Relaxed crystal structures

MoZnGa3 (R-3m), relaxed in r2SCAN:
{"group": "R-3m", "cell": {"a": 8.195, "c": 5.179}, "sites": [["Mo", "3a", 0, 0, 0], ["Zn", "3b", 0, 0, 0.5], ["Ga", "9d", 0.5, 0, 0.5]]}

MoZnGa2Ge (C2/m), relaxed in r2SCAN:
{"group": "C2/m", "cell": {"a": 5.845, "b": 8.223, "c": 4.873, "beta": 122.3}, "sites": [["Mo", "2a", 0, 0, 0], ["Zn", "2d", 0, 0.5, 0.5], ["Ga", "4e", 0.25, 0.25, 0], ["Ge", "2c", 0, 0, 0.5]]}

In5GaPb4 (P4/m), relaxed in r2SCAN:
{"group": "P4/m", "cell": {"a": 7.351, "c": 5.133}, "sites": [["Ga", "1a", 0, 0, 0], ["Pb", "4j", 0.3764, 0.1958, 0], ["In", "1d", 0.5, 0.5, 0.5], ["In", "4k", 0.0938, 0.2957, 0.5]]}

Ti2NbGaH (P4/mmm), relaxed in r2SCAN:
{"group": "P4/mmm", "cell": {"a": 4.193, "c": 3.835}, "sites": [["Ga", "1a", 0, 0, 0], ["Nb", "1c", 0.5, 0.5, 0], ["Ti", "2e", 0, 0.5, 0.5], ["H", "1d", 0.5, 0.5, 0.5]]}

Ti6GaSbH2 (I4/mmm), relaxed in r2SCAN:
{"group": "I4/mmm", "cell": {"a": 5.882, "c": 7.974}, "sites": [["Ga", "2a", 0, 0, 0], ["Sb", "2b", 0, 0, 0.5], ["Ti", "4c", 0, 0.5, 0], ["Ti", "8f", 0.25, 0.25, 0.25], ["H", "4d", 0, 0.5, 0.25]]}

Ti2NbGaH (P4/mmm), relaxed in PBEsol:
{"group": "P4/mmm", "cell": {"a": 4.162, "c": 3.797}, "sites": [["Ga", "1a", 0, 0, 0], ["Nb", "1c", 0.5, 0.5, 0], ["Ti", "2e", 0, 0.5, 0.5], ["H", "1d", 0.5, 0.5, 0.5]]}

Ti2TaGaH (P4/mmm), relaxed in r2SCAN:
{"group": "P4/mmm", "cell": {"a": 4.17, "c": 3.873}, "sites": [["Ga", "1a", 0, 0, 0], ["Ta", "1c", 0.5, 0.5, 0], ["Ti", "2e", 0, 0.5, 0.5], ["H", "1d", 0.5, 0.5, 0.5]]}

Ti5MoGa2H2 (P4/mmm), relaxed in r2SCAN:
{"group": "P4/mmm", "cell": {"a": 5.878, "c": 3.768}, "sites": [["Mo", "1a", 0, 0, 0], ["Ti", "1c", 0.5, 0.5, 0], ["Ti", "4k", 0.2482, 0.2482, 0.5], ["Ga", "2f", 0, 0.5, 0], ["H", "1b", 0, 0, 0.5], ["H", "1d", 0.5, 0.5, 0.5]]}

Ti4Nb2GaAlH2 (I4/mmm), relaxed in PBEsol:
{"group": "I4/mmm", "cell": {"a": 5.905, "c": 7.635}, "sites": [["Ga", "2a", 0, 0, 0], ["Al", "2b", 0, 0, 0.5], ["Nb", "4c", 0, 0.5, 0], ["Ti", "8f", 0.25, 0.25, 0.25], ["H", "4d", 0, 0.5, 0.25]]}

Ti4Nb2GaAlH2 (Amm2), relaxed in PBEsol:
{"group": "Amm2", "cell": {"a": 4.634, "b": 5.954, "c": 9.667}, "sites": [["Ga", "2a", 0, 0, 0.161], ["Nb", "2a", 0, 0, 0.6548], ["Ti", "4d", 0, 0.2382, 0.9013], ["Al", "2b", 0.5, 0, 0.8419], ["Nb", "2b", 0.5, 0, 0.3496], ["Ti", "4e", 0.5, 0.2366, 0.1023], ["H", "4c", 0.2484, 0, 0.5013]]}

Ti4Nb2GaAlH2 (C2), relaxed in r2SCAN:
{"group": "C2", "cell": {"a": 6.152, "b": 9.63, "c": 4.651, "beta": 89.97}, "sites": [["Ga", "2a", 0, 0.161, 0], ["Nb", "2a", 0, 0.6427, 0], ["Ti", "4c", 0.2325, 0.894, 0.0047], ["Al", "2b", 0, 0.8377, 0.5], ["Nb", "2b", 0, 0.3576, 0.5], ["Ti", "4c", 0.231, 0.1056, 0.4945], ["H", "4c", 0.1006, 0.5001, 0.2505]]}

Ti6GaSbH2 (P4/mmm), relaxed in r2SCAN:
{"group": "P4/mmm", "cell": {"a": 4.073, "c": 8.283}, "sites": [["Ga", "1a", 0, 0, 0], ["Sb", "1b", 0, 0, 0.5], ["Ti", "1c", 0.5, 0.5, 0], ["Ti", "1d", 0.5, 0.5, 0.5], ["Ti", "4i", 0, 0.5, 0.2381], ["H", "2h", 0.5, 0.5, 0.2443]]}

HfTi5GaSbH2 (P4/mmm), relaxed in r2SCAN:
{"group": "P4/mmm", "cell": {"a": 4.131, "c": 8.347}, "sites": [["Ga", "1a", 0, 0, 0], ["Sb", "1b", 0, 0, 0.5], ["Ti", "1c", 0.5, 0.5, 0], ["Hf", "1d", 0.5, 0.5, 0.5], ["Ti", "4i", 0, 0.5, 0.2331], ["H", "2h", 0.5, 0.5, 0.2392]]}

HfTi5GaBiH2 (P4/mmm), relaxed in PBEsol:
{"group": "P4/mmm", "cell": {"a": 4.139, "c": 8.298}, "sites": [["Ga", "1a", 0, 0, 0], ["Bi", "1b", 0, 0, 0.5], ["Ti", "1c", 0.5, 0.5, 0], ["Hf", "1d", 0.5, 0.5, 0.5], ["Ti", "4i", 0, 0.5, 0.2278], ["H", "2h", 0.5, 0.5, 0.2388]]}

Ti8NbGa2SbH3 (P4/mmm), relaxed in r2SCAN:
{"group": "P4/mmm", "cell": {"a": 4.093, "c": 12.217}, "sites": [["Sb", "1a", 0, 0, 0], ["Nb", "1c", 0.5, 0.5, 0], ["Ti", "4i", 0, 0.5, 0.1766], ["H", "2h", 0.5, 0.5, 0.1733], ["Ga", "2g", 0, 0, 0.3349], ["Ti", "2h", 0.5, 0.5, 0.3373], ["Ti", "2e", 0, 0.5, 0.5], ["H", "1d", 0.5, 0.5, 0.5]]}

Ti8NbGa2SbH3 (P4/mmm), relaxed in PBEsol:
{"group": "P4/mmm", "cell": {"a": 4.04, "c": 12.206}, "sites": [["Sb", "1a", 0, 0, 0], ["Nb", "1c", 0.5, 0.5, 0], ["Ti", "4i", 0, 0.5, 0.1785], ["H", "2h", 0.5, 0.5, 0.1732], ["Ga", "2g", 0, 0, 0.3355], ["Ti", "2h", 0.5, 0.5, 0.3378], ["Ti", "2e", 0, 0.5, 0.5], ["H", "1d", 0.5, 0.5, 0.5]]}
